Relaxed surfaces of BiRu4Zr3 (R-3m)

Miller indices refer to the conventional cell with roughly a = 4.6 Å, c = 22.6 Å. A slab's termination, or an adsorbate's site, needn't be the most stable one. Unless it was free, the lattice is the bulk crystal's, which may come from another functional.

A (0001) slab (1 Bi, 4 Ru and 3 Zr atoms), relaxed in RPBE with the first 4 atoms held:
8
Lattice="4.6506 0 0 -2.3253 4.0275 0 0 0 21.6126" pbc="T T F"
Ru 0 0 6.431
Zr 2.325 1.343 7.091
Ru 0 2.685 8.095
Zr 0 0 8.982
Ru 2.325 1.343 9.873
Zr 0 2.685 10.98
Ru 0 0 11.655
Bi 2.325 1.343 12.793

A (0001) slab (1 Bi, 4 Ru and 3 Zr atoms), relaxed in RPBE with the first 4 atoms held:
8
Lattice="4.6506 0 0 -2.3253 4.0275 0 0 0 21.6126" pbc="T T F"
Bi 2.325 1.343 6.336
Ru 0 0 7.47
Zr 0 2.685 8.177
Ru 2.325 1.343 9.243
Zr 0 0 10.148
Ru 0 2.685 11.04
Zr 2.325 1.343 12.034
Ru 0 0 12.696

A (0001) slab with N added as an adsorbate (3 Bi, 1 N, 12 Ru and 9 Zr atoms), relaxed in RPBE with the first 12 atoms held:
25
Lattice="0 8.0551 0 -6.9759 4.0275 0 0 0 21.6126" pbc="T T F"
Bi -2.325 1.343 6.336
Bi -4.651 5.37 6.336
Bi 0 5.37 6.336
Ru 0 0 7.47
Ru -2.325 4.028 7.47
Ru -4.651 8.055 7.47
Zr -4.651 2.685 8.177
Zr 0 2.685 8.177
Zr -2.325 6.713 8.177
Ru -2.325 1.343 9.243
Ru -4.651 5.37 9.243
Ru 0 5.37 9.243
Zr -0.015 0.058 10.204
Zr -2.27 4.008 10.176
Zr -4.71 8.026 10.201
Ru -0.012 2.702 10.831
Ru -4.57 2.685 11.004
Ru -2.341 6.698 10.976
Zr -4.495 5.286 12.104
Zr -0.002 5.611 12.14
Zr -2.451 9.297 12.077
N -5.985 3.522 12.346
Ru -1.622 3.527 12.769
Ru -5.552 7.551 12.849
Ru -6.946 5.191 12.941

A (0001) slab with N added as an adsorbate (3 Bi, 1 N, 12 Ru and 9 Zr atoms), relaxed in RPBE with the first 12 atoms held:
25
Lattice="0 8.0551 0 -6.9759 4.0275 0 0 0 21.6126" pbc="T T F"
Bi -2.325 1.343 6.336
Bi -4.651 5.37 6.336
Bi 0 5.37 6.336
Ru 0 0 7.47
Ru -2.325 4.028 7.47
Ru -4.651 8.055 7.47
Zr -4.651 2.685 8.177
Zr 0 2.685 8.177
Zr -2.325 6.713 8.177
Ru -2.325 1.343 9.243
Ru -4.651 5.37 9.243
Ru 0 5.37 9.243
Zr -4.651 8.101 10.115
Zr -6.939 4.022 10.158
Zr -2.363 4.022 10.158
Ru -4.651 10.694 10.937
Ru -0.077 2.678 11.047
Ru -2.249 6.706 11.047
Zr -4.651 5.627 12.039
Zr -0.026 5.313 12.064
Zr -2.299 9.341 12.064
Ru -4.651 8.243 12.711
Ru -6.447 3.808 12.819
Ru -2.855 3.808 12.819
N -4.651 3.772 13.386

A (0001) slab (3 Bi, 12 Ru and 9 Zr atoms), relaxed in RPBE with the first 12 atoms held:
24
Lattice="0 8.0551 0 -6.9759 4.0275 0 0 0 21.6126" pbc="T T F"
Bi -2.325 1.343 6.336
Bi -4.651 5.37 6.336
Bi 0 5.37 6.336
Ru 0 0 7.47
Ru -2.325 4.028 7.47
Ru -4.651 8.055 7.47
Zr -4.651 2.685 8.177
Zr 0 2.685 8.177
Zr -2.325 6.713 8.177
Ru -2.325 1.343 9.243
Ru -4.651 5.37 9.243
Ru 0 5.37 9.243
Zr -2.273 3.999 10.19
Zr -6.974 4.088 10.191
Zr -4.7 8.027 10.19
Ru -6.974 6.714 10.814
Ru -4.647 2.687 11.04
Ru -2.323 6.713 11.038
Zr -4.529 5.304 12.072
Zr -2.441 9.331 12.073
Zr -6.974 9.537 12.072
Ru -1.535 3.575 12.784
Ru -6.972 4.944 12.788
Ru -5.437 7.603 12.786

A (0001) slab (4 Bi, 16 Ru and 12 Zr atoms), relaxed in r2SCAN+rVV10:
32
Lattice="4.5939 0 0 0 7.9569 0 0 0 30.2529" pbc="T T F"
Bi 0 0.118 7.563
Ru 2.297 1.224 8.817
Ru 0 5.489 8.799
Zr 2.297 6.596 9.336
Zr 0 2.684 9.377
Ru 0 0.007 10.501
Ru 2.297 3.95 10.488
Zr 2.297 1.316 11.321
Zr 0 5.314 11.31
Ru 0 2.64 12.245
Ru 2.297 6.639 12.269
Zr 2.297 3.975 13.215
Zr 0 0.001 13.256
Ru 2.297 1.328 14.136
Ru 0 5.298 14.115
Bi 0 2.665 15.126
Bi 2.297 6.618 15.127
Ru 2.297 3.985 16.137
Ru 0 7.955 16.117
Zr 2.297 1.325 16.997
Zr 0 5.308 17.037
Ru 0 2.644 17.984
Ru 2.297 6.643 18.008
Zr 0 0.01 18.932
Zr 2.297 3.969 18.943
Ru 2.297 1.319 19.752
Ru 0 5.334 19.765
Zr 0 2.687 20.916
Zr 2.297 6.599 20.876
Ru 0 0.102 21.436
Ru 2.297 3.794 21.454
Bi 2.297 1.208 22.69

A (0001) slab (2 Bi, 8 Ru and 6 Zr atoms, net moment 1.6 μB), relaxed in r2SCAN+rVV10 with the first 6 atoms held:
16
Lattice="4.5939 0 0 -2.297 3.9785 0 0 0 29.1494" pbc="T T F"
Zr 0 2.652 12.147
Ru 0 0 12.919
Bi 2.297 1.326 14.023
Ru 0 2.652 15.126
Zr 0 0 15.899
Ru 2.297 1.326 16.959
Ru 0 0 7.706
Zr 2.297 1.326 8.318
Ru 0 2.652 9.35
Zr 0 0 10.181
Ru 2.297 1.326 11.124
Zr 0 2.652 17.87
Ru 0 0 18.709
Zr 2.297 1.326 19.848
Ru 0 2.652 20.458
Bi 0 0 21.585
